Relaxed structures from a DFT study of acetic acid adsorbed on a free monolayer of WS2

They can include metastable forms and reference structures, such as a clean host or a free molecule. Learned potentials proposed many of the starting structures, and made any amorphous part.

A slab (2 C, 4 H, 2 O, 32 S and 16 W atoms), relaxed in r2SCAN+rVV10 with the first atom held:
56
Lattice="12.6823 0 0 -6.3411 10.9832 0 0 0 24" pbc="T T F"
S 1.585 0.915 5
S 4.755 0.916 5.001
S 7.925 0.916 5
S 11.095 0.916 4.998
S -0.001 3.663 4.998
S 3.17 3.662 5
S 6.339 3.661 5
S 9.51 3.661 4.998
S -1.586 6.409 5
S 1.584 6.409 5.001
S 4.754 6.408 5.001
S 7.925 6.409 5
S -3.171 9.154 5.001
S -0.001 9.154 5.002
S 3.168 9.154 5
S 6.34 9.153 5
W -0.001 1.831 6.559
W 3.17 1.832 6.562
W 6.342 1.831 6.563
W 9.509 1.83 6.563
W -1.587 4.578 6.56
W 1.584 4.577 6.562
W 4.755 4.577 6.563
W 7.924 4.578 6.559
W -3.172 7.323 6.563
W -0.001 7.323 6.564
W 3.169 7.324 6.563
W 6.34 7.323 6.563
W -4.757 10.068 6.563
W -1.586 10.069 6.564
W 1.584 10.071 6.564
W 4.755 10.069 6.561
S 1.583 0.917 8.124
S 4.756 0.917 8.126
S 7.927 0.917 8.128
S 11.096 0.915 8.12
S -0.002 3.662 8.122
S 3.169 3.662 8.125
S 6.341 3.662 8.125
S 9.508 3.664 8.119
S -1.587 6.406 8.126
S 1.584 6.407 8.125
S 4.754 6.408 8.125
S 7.925 6.407 8.124
S -3.172 9.153 8.126
S 0 9.154 8.127
S 3.17 9.155 8.126
S 6.339 9.154 8.125
H 0.089 2.033 10.771
O 9.678 1.92 11.015
H 10.027 4.166 11.032
C 10.74 2.446 11.239
O -1.789 3.791 11.252
H 11.878 0.672 11.504
C -0.652 1.747 11.521
H -0.264 2.061 12.491

A slab (2 C, 4 H, 2 O, 32 S and 16 W atoms), relaxed in r2SCAN+rVV10 with the first atom held:
56
Lattice="12.6823 0 0 -6.3411 10.9832 0 0 0 24" pbc="T T F"
S 1.585 0.915 5
S 4.756 0.916 4.994
S 7.928 0.913 4.998
S 11.097 0.914 5
S 0 3.66 5
S 3.171 3.66 5
S 6.341 3.661 4.997
S 9.512 3.659 4.999
S -1.583 6.404 4.997
S 1.586 6.405 5
S 4.755 6.406 4.999
S 7.924 6.405 4.996
S -3.171 9.152 4.994
S 0.001 9.152 4.998
S 3.17 9.151 5
S 6.34 9.151 4.997
W -0.001 1.83 6.562
W 3.174 1.829 6.561
W 6.34 1.829 6.558
W 9.511 1.829 6.562
W -1.585 4.575 6.561
W 1.586 4.575 6.562
W 4.756 4.575 6.561
W 7.926 4.575 6.56
W -3.171 7.319 6.555
W 0 7.322 6.561
W 3.171 7.321 6.562
W 6.341 7.322 6.56
W -4.758 10.065 6.559
W -1.584 10.07 6.558
W 1.585 10.067 6.562
W 4.756 10.066 6.561
S 1.587 0.913 8.122
S 4.759 0.915 8.122
S 7.924 0.915 8.123
S 11.096 0.913 8.124
S 0 3.66 8.124
S 3.172 3.659 8.124
S 6.341 3.659 8.123
S 9.511 3.66 8.123
S -1.587 6.407 8.122
S 1.584 6.406 8.124
S 4.756 6.406 8.124
S 7.927 6.407 8.121
S -3.169 9.149 8.111
S -0.003 9.153 8.124
S 3.17 9.152 8.124
S 6.341 9.151 8.123
H -4.74 10.937 10.858
H -3.414 7.738 10.986
O -2.482 10.727 11.05
O -4.61 10.023 11.154
C -3.273 9.843 11.266
H -1.864 8.306 11.673
C -2.941 8.442 11.672
H -3.345 8.243 12.666

A slab (2 C, 4 H, 2 O, 32 S and 16 W atoms), relaxed in r2SCAN+rVV10 with the first atom held:
56
Lattice="12.6823 0 0 -6.3411 10.9832 0 0 0 24" pbc="T T F"
S 1.585 0.915 5
S 4.755 0.916 5.001
S 7.925 0.915 5
S 11.097 0.915 5
S 0.001 3.661 5.001
S 3.17 3.661 5.001
S 6.34 3.66 5
S 9.51 3.66 4.997
S -1.585 6.406 4.994
S 1.586 6.406 4.995
S 4.755 6.406 4.999
S 7.923 6.405 4.997
S -3.172 9.155 4.997
S 0 9.154 4.998
S 3.17 9.154 4.999
S 6.34 9.153 5
W -0.001 1.83 6.563
W 3.17 1.831 6.563
W 6.341 1.83 6.563
W 9.511 1.831 6.561
W -1.588 4.576 6.559
W 1.586 4.58 6.563
W 4.755 4.576 6.562
W 7.926 4.576 6.561
W -3.173 7.323 6.555
W 0.003 7.322 6.558
W 3.169 7.322 6.559
W 6.34 7.322 6.561
W -4.757 10.068 6.562
W -1.585 10.067 6.561
W 1.584 10.068 6.562
W 4.755 10.068 6.562
S 1.585 0.915 8.125
S 4.755 0.914 8.125
S 7.926 0.915 8.125
S 11.095 0.915 8.125
S -0.002 3.664 8.124
S 3.17 3.662 8.125
S 6.341 3.662 8.124
S 9.511 3.661 8.123
S -1.588 6.41 8.11
S 1.586 6.41 8.124
S 4.754 6.408 8.124
S 7.928 6.407 8.122
S -0.001 9.149 8.125
S -3.171 9.15 8.122
S 3.169 9.151 8.124
S 6.34 9.152 8.124
H -0.965 4.24 10.9
H -2.909 7.118 10.915
O 0.084 6.252 11.065
O -1.666 4.853 11.173
C -1.091 6.074 11.269
C -2.092 7.122 11.639
H -1.613 8.096 11.662
H -2.526 6.892 12.614

A slab (2 C, 4 H, 2 O, 32 S and 16 W atoms), relaxed in r2SCAN+rVV10 with the first atom held:
56
Lattice="12.6823 0 0 -6.3411 10.9832 0 0 0 24" pbc="T T F"
S 1.585 0.915 5
S 4.759 0.915 5.001
S 7.928 0.916 5.002
S 11.098 0.917 5.002
S 0.002 3.662 5.003
S 3.171 3.66 4.997
S 6.344 3.66 5
S 9.514 3.661 5.003
S -1.582 6.407 5.003
S 1.586 6.406 5.004
S 4.757 6.407 4.996
S 7.932 6.406 4.999
S -3.168 9.153 5.002
S 0.002 9.152 5.003
S 3.172 9.155 4.999
S 6.343 9.156 4.998
W 0.002 1.831 6.564
W 3.172 1.832 6.561
W 6.343 1.832 6.564
W 9.513 1.831 6.565
W -1.583 4.577 6.566
W 1.59 4.574 6.565
W 4.756 4.574 6.56
W 7.927 4.576 6.563
W -3.168 7.323 6.564
W 0.002 7.323 6.566
W 3.174 7.325 6.561
W 6.345 7.324 6.556
W -4.754 10.069 6.563
W -1.583 10.069 6.564
W 1.588 10.069 6.564
W 4.757 10.068 6.562
S 1.588 0.916 8.125
S 4.756 0.917 8.126
S 7.928 0.916 8.127
S 11.099 0.915 8.126
S 0.003 3.661 8.127
S 3.175 3.659 8.126
S 6.34 3.663 8.127
S 9.512 3.662 8.127
S -1.584 6.407 8.128
S 1.591 6.407 8.126
S 4.762 6.408 8.111
S 7.926 6.408 8.124
S -3.169 9.153 8.126
S 0.003 9.154 8.127
S 3.173 9.153 8.126
S 6.343 9.151 8.123
H 2.541 6.847 10.917
H 5.95 7.427 10.935
O 3.907 5.035 11.08
O 3.401 7.219 11.166
C 4.257 6.175 11.262
H 6.326 5.791 11.554
C 5.638 6.629 11.611
H 5.641 7.043 12.621

A slab (32 S and 16 W atoms), relaxed in r2SCAN+rVV10 with the first atom held:
48
Lattice="12.6823 0 0 -6.3411 10.9832 0 0 0 20" pbc="T T F"
S 1.585 0.915 5
S 4.755 0.915 5.001
S 7.926 0.916 5.001
S 11.096 0.915 5
S -0.001 3.661 5
S 3.17 3.661 5
S 6.34 3.661 5.001
S 9.511 3.661 5
S -1.586 6.407 5.001
S 1.584 6.407 5.001
S 4.755 6.407 5.001
S 7.926 6.407 5.001
S -3.171 9.153 5.001
S -0.001 9.153 5.001
S 3.17 9.153 5.001
S 6.34 9.153 5.001
W -0.001 1.831 6.562
W 3.17 1.831 6.563
W 6.34 1.831 6.563
W 9.511 1.831 6.563
W -1.586 4.577 6.563
W 1.584 4.577 6.563
W 4.755 4.577 6.563
W 7.926 4.577 6.563
W -3.171 7.322 6.563
W -0.001 7.322 6.563
W 3.17 7.323 6.563
W 6.34 7.322 6.563
W -4.757 10.068 6.563
W -1.586 10.068 6.563
W 1.585 10.068 6.563
W 4.755 10.068 6.563
S 1.585 0.915 8.125
S 4.755 0.916 8.125
S 7.926 0.916 8.125
S 11.096 0.916 8.125
S -0.001 3.661 8.125
S 3.17 3.661 8.125
S 6.34 3.662 8.125
S 9.511 3.661 8.125
S -1.586 6.407 8.125
S 1.584 6.407 8.125
S 4.755 6.407 8.125
S 7.926 6.407 8.125
S -3.171 9.153 8.125
S -0.001 9.153 8.125
S 3.17 9.153 8.125
S 6.34 9.153 8.125
